Relaxed structures: I41/amd Sn(100) on Fm-3m Pt(111)

3 cells of Sn(100) on 8 of Pt(111), with [010] along [10-1]; the film is strained by +0.9% and −4.6% in the plane and +2.1% along its normal. The learned potential PET-MAD placed the film on the substrate, for up to three pairs of terminations. DFT then relaxed up to 6 Å on each side of the interface, with the rest of the substrate held and the rest of the film rigid, and the same atoms of each slab alone.

The interface (Pt48Sn24), relaxed in r2SCAN+rVV10:
72
Lattice="5.5655 0 0 0 9.6397 0 0 0 35.84" pbc="T T F"
Pt 1.393 0.808 6.541
Pt 4.176 0.808 6.541
Pt 0.002 3.218 6.541
Pt 2.785 3.218 6.541
Pt 1.393 5.628 6.541
Pt 4.176 5.628 6.541
Pt 0.002 8.038 6.541
Pt 2.785 8.038 6.541
Pt 0.001 1.607 8.832
Pt 2.784 1.607 8.832
Pt 1.392 4.017 8.832
Pt 4.175 4.017 8.832
Pt 0.001 6.427 8.832
Pt 2.784 6.427 8.832
Pt 1.392 8.837 8.832
Pt 4.175 8.837 8.832
Pt 0 0 11.084
Pt 2.783 0 11.084
Pt 1.391 2.41 11.084
Pt 4.174 2.41 11.084
Pt 0 4.82 11.084
Pt 2.783 4.82 11.084
Pt 1.391 7.23 11.084
Pt 4.174 7.23 11.084
Pt 1.395 0.807 13.329
Pt 4.175 0.807 13.329
Pt 0.002 3.217 13.326
Pt 2.785 3.215 13.329
Pt 1.393 5.626 13.328
Pt 4.177 5.626 13.328
Pt 0.002 8.036 13.326
Pt 2.785 8.037 13.325
Pt 0.006 1.625 15.588
Pt 2.789 1.617 15.607
Pt 1.393 4.026 15.588
Pt 4.183 4.026 15.587
Pt 0.006 6.438 15.602
Pt 2.788 6.443 15.585
Pt 1.401 8.847 15.586
Pt 4.176 8.847 15.586
Pt 0.009 0.021 17.881
Pt 2.791 0.021 17.935
Pt 1.405 2.425 17.936
Pt 4.178 2.425 17.936
Pt 0.009 4.84 17.932
Pt 2.791 4.838 17.882
Pt 1.395 7.246 17.927
Pt 4.187 7.246 17.927
Sn 2.792 1.605 20.194
Sn 0.01 3.24 20.186
Sn 0.01 6.452 20.182
Sn 2.792 8.028 20.176
Sn 0.01 0.044 20.512
Sn 2.793 4.795 20.513
Sn 2.796 1.712 23.332
Sn 0.013 3.112 23.331
Sn 0.013 6.336 23.333
Sn 2.796 8.131 23.33
Sn 2.796 4.938 23.462
Sn 0.014 9.525 23.464
Sn 0.012 0.135 26.407
Sn 2.794 1.476 26.406
Sn 0.012 3.348 26.407
Sn 2.794 4.69 26.406
Sn 0.012 6.561 26.407
Sn 2.794 7.903 26.406
Sn 2.794 1.722 29.384
Sn 0.012 3.108 29.382
Sn 2.794 4.935 29.384
Sn 0.012 6.321 29.382
Sn 2.794 8.148 29.384
Sn 0.012 9.535 29.382

The strained slab of I41/amd Sn(100) alone (Sn24), relaxed in r2SCAN+rVV10:
24
Lattice="5.5655 0 0 0 9.6397 0 0 0 22.4" pbc="T T F"
Sn 0.019 0.025 6.827
Sn 2.802 1.578 6.828
Sn 0.019 3.239 6.83
Sn 2.801 4.792 6.83
Sn 0.019 6.452 6.829
Sn 2.801 8.005 6.829
Sn 2.801 1.636 9.719
Sn 0.019 3.181 9.719
Sn 2.801 4.849 9.719
Sn 0.019 6.394 9.719
Sn 2.801 8.062 9.721
Sn 0.018 9.607 9.72
Sn 0.018 0.13 12.69
Sn 2.8 1.471 12.689
Sn 0.018 3.343 12.69
Sn 2.8 4.685 12.689
Sn 0.018 6.557 12.69
Sn 2.8 7.898 12.689
Sn 2.8 1.717 15.666
Sn 0.018 3.103 15.665
Sn 2.8 4.93 15.666
Sn 0.018 6.316 15.665
Sn 2.8 8.143 15.666
Sn 0.018 9.53 15.665
